Relaxed surfaces of ZrSc2Ru2Ag2 (I4/mmm)

Miller indices refer to the conventional cell with roughly a = 3.3 Å, c = 23.3 Å. A slab's termination, or an adsorbate's site, needn't be the most stable one. Unless it was free, the lattice is the bulk crystal's, which may come from another functional.

A (001) slab (2 Ag, 2 Ru, 2 Sc and 1 Zr atoms), relaxed in RPBE:
7
Lattice="3.3194 0 0 0 3.3194 0 0 0 24.9841" pbc="T T F"
Ag 0 0 7.304
Sc 1.66 1.66 9.272
Ru 0 0 10.857
Zr 1.66 1.66 12.492
Ru 0 0 14.127
Sc 1.66 1.66 15.712
Ag 0 0 17.68

A (001) slab with H added as an adsorbate (8 Ag, 1 H, 8 Ru, 8 Sc and 4 Zr atoms), relaxed in RPBE with the first 16 atoms held:
29
Lattice="6.6387 0 0 0 6.6387 0 0 0 24.9841" pbc="T T F"
Ag 0 0 6.054
Ag 3.319 0 6.054
Ag 0 3.319 6.054
Ag 3.319 3.319 6.054
Sc 1.66 1.66 8.022
Sc 4.979 1.66 8.022
Sc 1.66 4.979 8.022
Sc 4.979 4.979 8.022
Ru 0 0 9.607
Ru 3.319 0 9.607
Ru 0 3.319 9.607
Ru 3.319 3.319 9.607
Zr 1.66 1.66 11.242
Zr 4.979 1.66 11.242
Zr 1.66 4.979 11.242
Zr 4.979 4.979 11.242
Ru 0.011 0 12.875
Ru 3.308 0 12.875
Ru 0.015 3.319 12.876
Ru 3.305 3.319 12.876
Sc 4.979 1.672 14.423
Sc 4.979 4.967 14.423
Sc 1.66 1.618 14.543
Sc 1.66 5.02 14.543
H 1.66 0 16.205
Ag 3.398 3.319 16.437
Ag 6.56 3.319 16.437
Ag 3.565 0 16.467
Ag 6.393 0 16.467

A (001) slab with H added as an adsorbate (8 Ag, 1 H, 8 Ru, 8 Sc and 4 Zr atoms), relaxed in RPBE with the first 16 atoms held:
29
Lattice="6.6387 0 0 0 6.6387 0 0 0 24.9841" pbc="T T F"
Ag 0 0 6.054
Ag 3.319 0 6.054
Ag 0 3.319 6.054
Ag 3.319 3.319 6.054
Sc 1.66 1.66 8.022
Sc 4.979 1.66 8.022
Sc 1.66 4.979 8.022
Sc 4.979 4.979 8.022
Ru 0 0 9.607
Ru 3.319 0 9.607
Ru 0 3.319 9.607
Ru 3.319 3.319 9.607
Zr 1.66 1.66 11.242
Zr 4.979 1.66 11.242
Zr 1.66 4.979 11.242
Zr 4.979 4.979 11.242
Ru 0.006 0.006 12.887
Ru 3.311 0.009 12.878
Ru 0.009 3.311 12.878
Ru 3.317 3.317 12.866
Sc 4.987 1.665 14.446
Sc 1.665 4.987 14.446
Sc 4.973 4.973 14.463
Sc 1.679 1.679 14.552
Ag 3.435 0.004 16.423
Ag 0.004 3.435 16.423
Ag 3.4 3.4 16.443
Ag 6.6 6.6 16.386
H 1.276 1.276 16.646

A (001) slab with H added as an adsorbate (8 Ag, 1 H, 8 Ru, 8 Sc and 4 Zr atoms), relaxed in RPBE with the first 16 atoms held:
29
Lattice="6.6387 0 0 0 6.6387 0 0 0 24.9841" pbc="T T F"
Ag 0 0 6.054
Ag 3.319 0 6.054
Ag 0 3.319 6.054
Ag 3.319 3.319 6.054
Sc 1.66 1.66 8.022
Sc 4.979 1.66 8.022
Sc 1.66 4.979 8.022
Sc 4.979 4.979 8.022
Ru 0 0 9.607
Ru 3.319 0 9.607
Ru 0 3.319 9.607
Ru 3.319 3.319 9.607
Zr 1.66 1.66 11.242
Zr 4.979 1.66 11.242
Zr 1.66 4.979 11.242
Zr 4.979 4.979 11.242
Ru 0.002 0.002 12.878
Ru 3.317 0.002 12.878
Ru 0.002 3.317 12.878
Ru 3.317 3.317 12.878
Sc 4.979 1.66 14.437
Sc 1.66 4.979 14.437
Sc 1.66 1.66 14.524
Sc 4.979 4.979 14.499
Ag 3.322 3.322 16.403
Ag 6.637 3.322 16.403
Ag 3.322 6.637 16.403
Ag 6.637 6.637 16.403
H 1.66 1.66 16.678

A (001) slab with CO added as an adsorbate (8 Ag, 1 C, 1 O, 8 Ru, 8 Sc and 4 Zr atoms), relaxed in RPBE with the first 16 atoms held:
30
Lattice="6.6387 0 0 0 6.6387 0 0 0 24.9841" pbc="T T F"
Ag 0 0 6.054
Ag 3.319 0 6.054
Ag 0 3.319 6.054
Ag 3.319 3.319 6.054
Sc 1.66 1.66 8.022
Sc 4.979 1.66 8.022
Sc 1.66 4.979 8.022
Sc 4.979 4.979 8.022
Ru 0 0 9.607
Ru 3.319 0 9.607
Ru 0 3.319 9.607
Ru 3.319 3.319 9.607
Zr 1.66 1.66 11.242
Zr 4.979 1.66 11.242
Zr 1.66 4.979 11.242
Zr 4.979 4.979 11.242
Ru 0.011 0.011 12.872
Ru 3.308 0.011 12.872
Ru 0.011 3.308 12.872
Ru 3.308 3.308 12.872
Sc 4.979 1.66 14.434
Sc 1.66 4.979 14.434
Sc 4.979 4.979 14.378
Sc 1.66 1.66 14.735
Ag 3.47 3.47 16.387
Ag 6.488 3.47 16.387
Ag 3.47 6.488 16.387
Ag 6.488 6.488 16.387
C 1.66 1.66 17.136
O 1.66 1.66 18.323

A (001) slab with CO added as an adsorbate (8 Ag, 1 C, 1 O, 8 Ru, 8 Sc and 4 Zr atoms), relaxed in RPBE with the first 16 atoms held:
30
Lattice="6.6387 0 0 0 6.6387 0 0 0 24.9841" pbc="T T F"
Ag 0 0 6.054
Ag 3.319 0 6.054
Ag 0 3.319 6.054
Ag 3.319 3.319 6.054
Sc 1.66 1.66 8.022
Sc 4.979 1.66 8.022
Sc 1.66 4.979 8.022
Sc 4.979 4.979 8.022
Ru 0 0 9.607
Ru 3.319 0 9.607
Ru 0 3.319 9.607
Ru 3.319 3.319 9.607
Zr 1.66 1.66 11.242
Zr 4.979 1.66 11.242
Zr 1.66 4.979 11.242
Zr 4.979 4.979 11.242
Ru 0 0 12.881
Ru 3.319 0 12.88
Ru 0 3.319 12.88
Ru 3.319 3.319 12.88
Sc 1.66 1.66 14.48
Sc 4.979 1.66 14.479
Sc 1.66 4.979 14.479
Sc 4.979 4.979 14.479
Ag 0.001 0.001 16.447
Ag 3.318 0.001 16.445
Ag 0.001 3.318 16.445
Ag 3.318 3.318 16.445
C 0.181 0.181 20.964
O 0.915 0.915 21.435

A (001) slab with CO added as an adsorbate (8 Ag, 1 C, 1 O, 8 Ru, 8 Sc and 4 Zr atoms), relaxed in RPBE with the first 16 atoms held:
30
Lattice="6.6387 0 0 0 6.6387 0 0 0 24.9841" pbc="T T F"
Ag 0 0 6.054
Ag 3.319 0 6.054
Ag 0 3.319 6.054
Ag 3.319 3.319 6.054
Sc 1.66 1.66 8.022
Sc 4.979 1.66 8.022
Sc 1.66 4.979 8.022
Sc 4.979 4.979 8.022
Ru 0 0 9.607
Ru 3.319 0 9.607
Ru 0 3.319 9.607
Ru 3.319 3.319 9.607
Zr 1.66 1.66 11.242
Zr 4.979 1.66 11.242
Zr 1.66 4.979 11.242
Zr 4.979 4.979 11.242
Ru 0 3.323 12.895
Ru 3.32 3.321 12.876
Ru 0 6.635 12.895
Ru 3.32 6.637 12.876
Sc 1.659 1.66 14.485
Sc 4.982 1.66 14.487
Sc 1.677 4.979 14.466
Sc 4.965 4.979 14.467
Ag 3.32 3.33 16.444
Ag 3.32 6.628 16.444
Ag 0.006 0.073 16.479
Ag 0.006 3.246 16.479
C 0.025 4.979 18.186
O 0.035 4.979 19.343
